Relaxed surfaces of US2O9 (P-1)

Miller indices refer to the conventional cell with roughly a = 6.5 Å, b = 6.8 Å, c = 8.0 Å, alpha = 87.5°, beta = 78.7°, gamma = 75.2°. A slab's termination, or an adsorbate's site, needn't be the most stable one. Unless it was free, the lattice is the bulk crystal's, which may come from another functional.

A (110) slab (54 O, 12 S and 6 U atoms), relaxed in r2SCAN+rVV10:
72
Lattice="7.945 0 0 1.0773 8.0652 0 0 0 31.3468" pbc="T T F"
O 7.91 2.707 7.654
O 4.443 2.675 8.928
S 8.114 2.525 9.038
O 3.922 7.859 8.964
O 1.558 2.687 9.498
O 4.582 5.552 9.463
O 7.489 1.348 9.641
O 6.21 7.329 9.617
O 7.342 3.809 9.707
S 4.794 6.988 9.662
O 1.243 6.425 9.808
U 3.634 3.492 10.243
U 8.262 7.409 10.931
S 7.039 3.956 11.307
O 4.418 7.088 11.299
O 5.655 3.479 11.439
O 1.33 0.434 11.501
O 3.509 1.457 11.466
O 2.848 4.372 11.532
O 7.063 5.409 11.452
S 2.704 0.343 11.936
O 7.995 3.215 12.047
O 6.264 0.281 12.09
O 1.326 6.329 12.856
O 2.833 0.097 13.351
O 5.837 6.133 14.032
O 4.104 3.195 14.081
S 1.464 6.085 14.272
O 5.056 1.018 14.718
O 2.845 6.008 14.698
S 5.056 2.469 14.841
O 6.417 2.993 14.812
O 0.67 4.972 14.758
O 1.364 2.028 14.914
O 8.78 7.419 14.892
U 4.956 7.052 15.235
U 0.496 2.964 16.111
O 4.088 7.988 16.432
O 4.617 2.597 16.455
O 6.98 7.024 16.534
S 8.341 7.548 16.506
O 7.264 0.933 16.629
O 2.607 4.008 16.649
O 4.782 5.044 16.589
S 3.988 3.932 17.075
O 7.56 3.883 17.314
O 1.348 6.822 17.266
O 1.542 1.854 17.996
O 4.126 3.687 18.491
O 6.056 1.671 19.257
O 5.402 6.802 19.299
S 1.671 1.609 19.41
O 3.045 1.517 19.846
O 2.604 5.645 19.815
O 0.866 0.494 19.881
O 6.334 4.608 19.895
O 7.742 6.537 19.908
O 1.034 2.928 20.048
S 6.358 6.06 20.04
U 5.136 2.607 20.416
U 1.818 6.524 21.103
O 4.209 3.592 21.539
O 6.056 6.207 21.64
O 4.831 0.603 21.705
O 7.187 2.688 21.73
S 0.658 3.029 21.685
O 3.894 7.329 21.849
O 0.87 4.464 21.884
S 5.283 7.491 22.309
O 1.53 2.158 22.382
O 1.009 7.341 22.419
O 5.487 7.31 23.693

A (100) slab (36 O, 8 S and 4 U atoms), relaxed in r2SCAN+rVV10:
48
Lattice="6.8071 0 0 0.2668 7.9406 0 0 0 28.7696" pbc="T T F"
O 0.165 3.174 7.674
O 6.659 7.846 8.707
S 6.239 3.546 8.823
O 4.959 3.001 9.12
O 6.333 5.002 9.129
O 0.49 2.942 10.089
U 6.868 6.956 10.196
O 2.299 7.746 10.325
O 4.58 7.131 10.743
O 2.987 4.499 11.098
S 3.197 0.016 11.171
O 3.535 1.412 11.314
O 6.398 1.058 11.365
S 6.8 2.458 11.481
O 0.318 6.07 11.686
O 5.697 3.299 11.918
O 1.173 2.576 12.321
U 3.357 3.542 12.522
O 2.996 7.411 12.582
O 4.423 5.537 13.374
O 5.196 7.814 13.74
S 4.111 6.904 13.773
O 1.759 4.767 13.851
O 3.674 2.625 13.974
O 1.042 1.136 14.795
O 3.224 6.935 14.919
O 6.594 3.888 15.029
S 0.872 4.798 14.997
O 0.56 6.165 15.395
U 1.36 0.219 16.247
O 1.987 4.291 16.187
O 3.543 1.185 16.448
O 5.826 0.462 16.851
O 4.665 5.632 17.084
S 4.723 1.303 17.289
O 5.126 2.703 17.405
O 1.181 2.349 17.455
S 1.519 3.745 17.598
O 1.996 7.203 17.671
O 0.403 4.571 18.027
O 2.683 3.955 18.445
U 4.922 4.746 18.574
O 4.226 0.82 18.68
O 6.564 0.76 19.649
O 5.457 6.7 19.641
S 5.284 0.215 19.947
O 5.131 3.856 20.062
O 4.551 0.588 21.095

A (110) slab (72 O, 16 S and 8 U atoms), relaxed in r2SCAN+rVV10 with the first 40 atoms held:
96
Lattice="7.945 0 0 1.0773 8.0652 0 0 0 36.4937" pbc="T T F"
O 5.047 1.034 14.729
O 2.856 5.988 14.692
S 5.054 2.484 14.848
O 6.418 3.002 14.832
O 0.675 4.956 14.783
O 1.373 2.029 14.93
O 8.796 7.4 14.886
U 4.952 7.066 15.213
U 0.5 2.951 16.134
O 4.079 7.987 16.416
O 4.601 2.616 16.46
O 6.979 7.014 16.515
S 8.343 7.532 16.499
O 7.272 0.917 16.617
O 4.777 5.06 16.564
O 2.596 4.028 16.655
S 3.981 3.958 17.069
O 7.563 3.866 17.339
O 1.339 6.804 17.272
O 1.558 1.826 18.004
O 4.122 3.741 18.49
O 6.063 1.701 19.155
O 5.419 6.828 19.222
S 1.7 1.609 19.424
O 3.085 1.539 19.839
O 0.904 0.508 19.93
O 6.353 4.65 19.876
O 1.08 2.951 20.033
S 6.36 6.1 19.995
O 7.724 6.619 19.979
O 2.679 5.645 20.077
U 5.181 2.617 20.36
U 1.806 6.567 21.281
S 0.627 3.083 21.646
O 4.308 3.538 21.563
O 5.907 6.233 21.607
O 5.005 0.611 21.711
O 7.208 2.565 21.662
O 0.633 4.533 21.764
O 3.902 7.644 21.802
O 7.886 2.672 7.647
O 4.423 2.664 8.904
S 8.093 2.495 9.032
O 3.916 7.844 8.957
O 1.538 2.66 9.488
O 4.57 5.537 9.457
O 7.469 1.32 9.641
O 6.201 7.31 9.616
O 7.323 3.783 9.698
S 4.785 6.971 9.656
O 1.232 6.399 9.81
U 3.614 3.476 10.222
U 8.25 7.38 10.936
S 7.018 3.929 11.297
O 4.405 7.073 11.294
O 3.494 1.442 11.445
O 5.632 3.456 11.426
O 7.047 5.382 11.444
O 1.315 0.416 11.49
O 2.828 4.347 11.516
S 2.69 0.331 11.923
O 7.971 3.185 12.04
O 6.254 0.25 12.096
O 1.323 6.292 12.858
O 2.819 0.098 13.34
O 5.837 6.153 14.008
O 4.11 3.209 14.078
S 1.47 6.059 14.276
S 5.288 7.573 22.218
O 1.571 2.358 22.416
O 8.866 7.48 22.486
O 2.862 5.469 23.154
O 5.435 7.341 23.636
O 7.372 5.317 24.397
O 5.655 2.382 24.454
S 2.99 5.237 24.571
O 6.579 0.185 25.05
O 2.852 1.22 24.978
O 2.187 4.125 25.048
O 4.366 5.152 25.003
O 7.993 2.111 25.068
S 6.607 1.638 25.197
O 2.353 6.559 25.2
U 6.453 6.252 25.558
U 2.066 2.091 26.271
O 5.526 7.234 26.684
O 6.303 1.785 26.795
S 1.973 6.661 26.837
O 6.157 4.247 26.853
O 8.502 6.323 26.877
O 1.111 0.031 27.037
O 4.143 2.907 27.006
S 5.533 3.072 27.462
O 2.842 5.789 27.537
O 1.258 2.903 27.59
O 5.74 2.895 28.846
